Relaxed structures from a DFT study of Li on Ga's site next to Si on Ga's site in GaN (P63mc)

They can include metastable forms, forms that only their symmetry keeps from distorting, and reference structures, such as a clean host or a free molecule. Many lattices were held, and may come from another functional. Learned potentials proposed many of the starting structures, and made any amorphous part.

A supercell with the defect (34 Ga, 1 Li, 36 N and 1 Si atoms, charge -1), relaxed in r2SCAN:
72
Lattice="-7.9599 2.7574 5.1846 7.9599 -2.7574 5.1846 4.7759 8.2721 5.1846" pbc="T T T"
N 0.006 1.833 1.92
Ga -1.579 0.924 2.592
Ga 1.629 0.945 2.558
N 6.36 -1.837 4.546
N 1.585 0.917 4.527
N -3.125 3.639 4.526
N 0.018 3.669 4.55
N -1.573 0.904 4.554
N 4.772 0.922 4.565
N 3.186 3.677 4.563
Ga 4.779 -0.913 5.183
Ga 0.015 1.83 5.17
Ga 3.164 1.831 5.175
Ga 6.366 1.833 5.185
Ga -3.174 1.874 5.176
Ga -1.623 4.572 5.172
Ga 1.597 4.598 5.18
Ga 4.774 4.586 5.187
Ga 3.19 7.354 5.187
N 4.778 -0.925 7.13
N -3.15 1.834 7.143
N 6.34 1.837 7.134
N -1.574 4.575 7.141
N 1.584 4.605 7.129
N 4.764 4.571 7.136
N 7.955 4.602 7.143
N 3.188 7.349 7.143
N -0.012 7.38 7.137
N 6.369 7.36 7.105
N 0.127 1.766 7.168
N 3.033 1.756 7.181
N -4.771 4.599 7.183
Ga -1.573 0.907 7.785
Si 1.578 0.915 7.798
Ga 4.751 0.908 7.829
Ga 7.95 0.915 7.772
Ga -3.215 3.699 7.758
Ga 0.018 3.676 7.782
Ga 3.158 3.669 7.833
Ga 6.362 3.671 7.786
Ga 9.549 3.675 7.776
Ga -4.775 6.401 7.755
Ga -1.592 6.425 7.771
Ga 1.587 6.441 7.785
Ga 4.787 6.424 7.776
Ga 7.967 6.451 7.764
Ga 0.009 9.216 7.787
N 1.491 0.865 9.516
N -0.001 3.68 9.727
N 6.375 3.673 9.736
N 9.553 3.687 9.732
N 3.18 3.75 9.715
N -1.589 6.432 9.727
N 4.804 6.441 9.737
N 7.953 6.446 9.731
N 1.577 6.451 9.735
N -3.184 9.179 9.734
N 0.002 9.198 9.729
Ga 0.033 1.83 10.328
Li 3.19 1.84 10.34
Ga -1.585 10.149 10.329
Ga 1.62 4.581 10.366
Ga 4.749 4.569 10.358
Ga 7.952 4.6 10.364
Ga 3.19 7.339 10.358
Ga -0.006 7.363 10.37
Ga 6.369 7.378 10.36
N 1.583 4.601 12.33
N 4.791 4.616 12.326
N 3.19 7.349 12.319
N 6.371 7.501 12.356
Ga 4.778 6.445 12.973

A supercell with the defect (34 Ga, 1 Li, 36 N and 1 Si atoms, charge -1), relaxed in HSE06:
72
Lattice="-7.9599 2.7574 5.1846 7.9599 -2.7574 5.1846 4.7759 8.2721 5.1846" pbc="T T T"
N 0.006 1.833 1.919
Ga -1.579 0.923 2.591
Ga 1.629 0.944 2.557
N 6.357 -1.838 4.546
N 1.585 0.917 4.528
N -3.117 3.634 4.523
N 0.02 3.668 4.55
N -1.572 0.904 4.554
N 4.773 0.922 4.567
N 3.186 3.677 4.566
Ga 4.778 -0.913 5.182
Ga 0.016 1.83 5.168
Ga 3.163 1.83 5.172
Ga 6.366 1.833 5.185
Ga -3.173 1.873 5.176
Ga -1.621 4.572 5.17
Ga 1.597 4.597 5.18
Ga 4.774 4.586 5.187
Ga 3.189 7.354 5.186
N 4.778 -0.926 7.131
N -3.15 1.833 7.144
N 6.341 1.837 7.135
N -1.573 4.575 7.142
N 1.583 4.606 7.13
N 4.764 4.571 7.137
N 7.955 4.602 7.143
N 3.187 7.349 7.143
N -0.012 7.38 7.138
N 6.369 7.36 7.105
N 0.125 1.767 7.168
N 3.033 1.756 7.182
N -4.771 4.599 7.196
Ga -1.575 0.906 7.786
Si 1.576 0.914 7.796
Ga 4.753 0.906 7.83
Ga 7.951 0.914 7.77
Ga -3.214 3.698 7.757
Ga 0.019 3.678 7.783
Ga 3.157 3.671 7.833
Ga 6.361 3.67 7.785
Ga 9.549 3.674 7.775
Ga -4.774 6.401 7.756
Ga -1.592 6.426 7.771
Ga 1.587 6.441 7.784
Ga 4.787 6.424 7.775
Ga 7.967 6.449 7.763
Ga 0.011 9.216 7.787
N 1.485 0.861 9.515
N -0.001 3.68 9.727
N 6.376 3.674 9.736
N 9.552 3.686 9.733
N 3.18 3.761 9.711
N -1.589 6.432 9.728
N 4.803 6.444 9.737
N 7.952 6.446 9.732
N 1.577 6.453 9.735
N -3.186 9.178 9.734
N 0.002 9.198 9.73
Ga 0.031 1.83 10.326
Li 3.193 1.844 10.339
Ga -1.586 10.147 10.326
Ga 1.62 4.582 10.365
Ga 4.75 4.571 10.357
Ga 7.951 4.6 10.364
Ga 3.19 7.34 10.358
Ga -0.006 7.363 10.37
Ga 6.368 7.379 10.358
N 1.583 4.601 12.331
N 4.791 4.617 12.328
N 3.189 7.349 12.32
N 6.37 7.499 12.356
Ga 4.776 6.445 12.973

A supercell with the defect (34 Ga, 1 Li, 36 N and 1 Si atoms, charge -1), relaxed in PBEsol:
72
Lattice="-7.9599 2.7574 5.1846 7.9599 -2.7574 5.1846 4.7759 8.2721 5.1846" pbc="T T T"
N 0.005 1.833 1.92
Ga -1.579 0.924 2.593
Ga 1.63 0.945 2.559
N 6.358 -1.837 4.546
N 1.585 0.918 4.528
N -3.124 3.638 4.526
N 0.019 3.669 4.549
N -1.573 0.904 4.554
N 4.773 0.922 4.564
N 3.187 3.677 4.563
Ga 4.777 -0.913 5.183
Ga 0.014 1.831 5.169
Ga 3.165 1.831 5.173
Ga 6.366 1.834 5.185
Ga -3.174 1.873 5.176
Ga -1.622 4.571 5.171
Ga 1.597 4.597 5.18
Ga 4.775 4.585 5.187
Ga 3.189 7.354 5.187
N 4.778 -0.925 7.13
N -3.151 1.834 7.143
N 6.342 1.837 7.134
N -1.575 4.575 7.14
N 1.584 4.605 7.129
N 4.765 4.572 7.136
N 7.955 4.602 7.142
N 3.188 7.349 7.142
N -0.011 7.379 7.137
N 6.369 7.36 7.106
N 0.12 1.771 7.165
N 3.04 1.76 7.179
N -4.771 4.599 7.183
Ga -1.575 0.907 7.786
Si 1.577 0.915 7.797
Ga 4.755 0.907 7.83
Ga 7.951 0.915 7.771
Ga -3.215 3.699 7.758
Ga 0.017 3.678 7.783
Ga 3.159 3.673 7.833
Ga 6.363 3.671 7.786
Ga 9.55 3.675 7.776
Ga -4.774 6.4 7.756
Ga -1.592 6.425 7.772
Ga 1.587 6.441 7.785
Ga 4.787 6.425 7.776
Ga 7.967 6.45 7.764
Ga 0.011 9.215 7.788
N 1.488 0.864 9.524
N 0 3.68 9.727
N 6.375 3.673 9.736
N 9.552 3.686 9.732
N 3.18 3.753 9.714
N -1.589 6.432 9.727
N 4.804 6.442 9.737
N 7.953 6.446 9.73
N 1.577 6.452 9.735
N -3.184 9.179 9.734
N 0.002 9.199 9.73
Ga 0.029 1.83 10.329
Li 3.188 1.841 10.339
Ga -1.586 10.146 10.33
Ga 1.62 4.582 10.365
Ga 4.749 4.57 10.358
Ga 7.951 4.6 10.364
Ga 3.19 7.339 10.358
Ga -0.006 7.363 10.371
Ga 6.368 7.378 10.359
N 1.584 4.601 12.329
N 4.79 4.615 12.326
N 3.19 7.349 12.319
N 6.371 7.493 12.353
Ga 4.778 6.444 12.974

A supercell with the defect (34 Ga, 1 Li, 36 N and 1 Si atoms, charge -1), relaxed in RPBE:
72
Lattice="-7.9599 2.7574 5.1846 7.9599 -2.7574 5.1846 4.7759 8.2721 5.1846" pbc="T T T"
N 0.007 1.833 1.919
Ga -1.578 0.925 2.593
Ga 1.632 0.946 2.554
N 6.363 -1.835 4.547
N 1.586 0.918 4.523
N -3.149 3.652 4.536
N -1.575 0.907 4.555
N 4.77 0.924 4.56
N 0.014 3.67 4.55
N 3.186 3.676 4.559
Ga 4.78 -0.911 5.182
Ga 0.015 1.831 5.171
Ga 3.164 1.832 5.176
Ga 6.365 1.833 5.185
Ga -3.176 1.879 5.176
Ga -1.63 4.572 5.171
Ga 1.596 4.597 5.179
Ga 4.774 4.586 5.186
Ga 3.191 7.355 5.188
N 4.779 -0.922 7.13
N -3.148 1.834 7.144
N 6.337 1.836 7.135
N -1.575 4.574 7.14
N 1.585 4.604 7.128
N 4.761 4.569 7.137
N 7.955 4.602 7.144
N 3.188 7.349 7.144
N -0.012 7.381 7.138
N 6.37 7.36 7.105
N 0.13 1.766 7.169
N 3.034 1.757 7.179
N -4.773 4.599 7.153
Ga -1.571 0.908 7.786
Si 1.581 0.916 7.8
Ga 4.747 0.91 7.835
Ga 7.948 0.915 7.771
Ga -3.219 3.701 7.752
Ga 0.018 3.675 7.782
Ga 3.158 3.666 7.838
Ga 6.362 3.671 7.786
Ga 9.551 3.675 7.776
Ga -4.775 6.397 7.75
Ga -1.592 6.424 7.771
Ga 1.587 6.441 7.785
Ga 4.788 6.423 7.776
Ga 7.969 6.451 7.764
Ga 0.01 9.217 7.788
N 1.513 0.878 9.524
N -0.001 3.68 9.728
N 3.179 3.725 9.724
N 6.375 3.673 9.737
N 9.554 3.687 9.733
N -1.589 6.432 9.727
N 1.578 6.448 9.736
N 4.803 6.438 9.739
N 7.954 6.446 9.732
N -3.18 9.182 9.736
N 0.004 9.198 9.731
Ga 0.039 1.831 10.328
Li 3.176 1.835 10.335
Ga -1.581 10.153 10.329
Ga 1.623 4.577 10.366
Ga 4.746 4.564 10.358
Ga 7.951 4.6 10.365
Ga 3.19 7.339 10.358
Ga -0.005 7.362 10.371
Ga 6.368 7.378 10.361
N 1.582 4.6 12.331
N 4.791 4.616 12.327
N 3.191 7.349 12.319
N 6.372 7.503 12.357
Ga 4.78 6.445 12.973

A supercell with the defect (76 Ga, 1 Li, 78 N and 1 Si atoms, charge -1), relaxed in r2SCAN:
156
Lattice="11.1438 -2.7574 5.1846 -1.592 -8.2721 10.3692 6.3679 -5.5148 -10.3692" pbc="T T T"
N 7.959 -6.434 -8.419
Ga 6.368 -7.356 -7.781
N 6.374 -7.358 -5.824
N 9.565 -7.343 -5.815
N 12.73 -7.345 -5.816
N 4.788 -4.614 -5.817
Ga 6.371 -9.203 -5.19
Ga 4.78 -6.439 -5.185
Ga 7.959 -6.436 -5.188
Ga 11.146 -6.412 -5.193
N 6.371 -9.19 -3.231
N 9.569 -9.162 -3.228
N 12.723 -9.164 -3.233
N 15.915 -9.19 -3.228
N 4.782 -6.436 -3.23
N 7.966 -6.433 -3.233
N 11.145 -6.285 -3.205
N 3.199 -3.683 -3.229
N 6.402 -3.68 -3.231
Ga 4.777 -10.115 -2.594
Ga 7.966 -10.108 -2.596
Ga 11.146 -10.109 -2.59
Ga 14.321 -10.1 -2.589
Ga 6.369 -7.356 -2.591
Ga 9.556 -7.329 -2.577
Ga 12.744 -7.325 -2.584
Ga 15.915 -7.349 -2.581
Ga 4.786 -4.591 -2.595
Ga 7.981 -4.605 -2.579
N 11.042 -4.653 -0.857
N 6.365 -12.855 -0.634
N 4.769 -10.105 -0.637
N 7.96 -10.106 -0.638
N 11.145 -10.111 -0.638
N 14.32 -10.105 -0.636
N 3.183 -7.35 -0.643
N 6.369 -7.353 -0.638
N 9.553 -7.363 -0.635
N 12.738 -7.35 -0.644
N 4.776 -4.597 -0.638
N 7.951 -4.591 -0.637
N 3.192 -1.846 -0.633
Ga 11.144 -11.952 -0.007
Ga 4.777 -11.949 -0.003
Ga 7.953 -11.949 -0.009
Ga 14.324 -11.945 0.003
Ga 6.364 -9.193 0.001
Ga 9.552 -9.193 0.003
Ga 12.733 -9.179 0.002
Ga 4.775 -6.434 0.001
Ga 7.964 -6.431 -0.002
Ga 11.155 -6.393 -0.037
Ga 14.334 -6.397 -0.004
Ga 3.18 -3.676 -0.004
Ga 6.366 -3.675 0.001
Ga 1.593 -0.917 -0.026
N 11.145 -11.949 1.948
N 3.147 -9.192 1.946
N 1.574 -6.463 1.944
N 11.146 -6.42 1.922
N 9.562 -3.685 1.922
N 9.551 -14.71 1.952
N 4.769 -11.946 1.957
N 7.958 -11.946 1.951
N 14.324 -11.945 1.959
N 6.356 -9.193 1.956
N 9.55 -9.192 1.959
N 12.731 -9.188 1.956
N 4.77 -6.439 1.954
N 7.958 -6.435 1.951
N 3.176 -3.688 1.957
N 6.367 -3.677 1.957
Ga 6.365 -12.867 2.589
Ga 9.551 -12.868 2.571
Ga 12.734 -12.867 2.596
Ga 4.751 -10.106 2.601
Ga 7.953 -10.11 2.595
Ga 11.143 -10.113 2.596
Ga 14.328 -10.104 2.591
Ga 3.171 -7.359 2.602
Ga 6.365 -7.353 2.594
Ga 9.564 -7.341 2.577
Ga 12.739 -7.337 2.578
Ga 1.584 -4.619 2.603
Ga 4.773 -4.6 2.593
Ga 7.974 -4.591 2.578
Ga 11.183 -4.572 2.579
Ga 3.18 -1.843 2.588
Ga 6.367 -1.837 2.592
N 14.327 -15.627 4.536
N 9.553 -12.866 4.519
N 1.649 -10.148 4.53
N 4.793 -10.104 4.549
N 3.19 -7.351 4.548
N 6.374 -7.353 4.548
N 9.555 -7.352 4.535
N 12.73 -7.355 4.539
N 4.781 -4.596 4.548
N 7.96 -4.59 4.538
N 6.38 -12.865 4.554
N 12.721 -12.862 4.556
N 7.967 -10.118 4.554
N 11.143 -10.125 4.555
N 1.609 -4.585 4.552
N 11.132 -4.602 4.557
Ga 12.742 -14.706 5.183
Ga 7.977 -11.956 5.176
Ga 11.123 -11.96 5.202
Ga 4.774 -11.942 5.179
Ga 14.32 -11.945 5.188
Ga 3.147 -9.206 5.177
Ga 6.37 -9.195 5.184
Ga 9.556 -9.187 5.183
Ga 12.734 -9.193 5.185
Ga 1.564 -6.459 5.178
Ga 4.77 -6.441 5.185
Ga 7.964 -6.43 5.179
Ga 11.143 -6.432 5.187
Ga 3.189 -3.674 5.184
Ga 6.368 -3.674 5.181
Ga 9.554 -3.677 5.185
N 12.733 -14.707 7.125
N 3.196 -9.194 7.141
N 6.389 -9.215 7.14
N 9.549 -9.19 7.125
N 1.601 -6.422 7.142
N 4.784 -6.435 7.141
N 7.958 -6.426 7.134
N 11.143 -6.442 7.142
N 8.089 -12.022 7.164
N 10.992 -12.034 7.184
Ga 1.561 -10.09 7.747
Ga 0.004 -7.388 7.747
Si 9.537 -12.875 7.799
Ga 12.71 -12.881 7.838
Ga 4.776 -10.109 7.777
Ga 7.988 -10.116 7.786
Ga 11.12 -10.123 7.837
Ga 3.179 -7.358 7.771
Ga 6.375 -7.362 7.775
Ga 9.55 -7.355 7.787
N 4.78 -10.11 9.732
N 7.963 -10.109 9.727
N 11.142 -10.04 9.714
N 3.184 -7.353 9.732
N 6.368 -7.357 9.729
N 9.537 -7.336 9.735
Ga 7.998 -11.959 10.331
Li 11.142 -11.949 10.343
Ga 3.18 -9.197 10.361
Ga 6.375 -9.197 10.369
Ga 9.587 -9.205 10.364
N 6.368 -9.192 12.326
N 9.552 -9.183 12.324
N 11.142 -11.949 12.375
Ga 7.974 -10.118 12.945
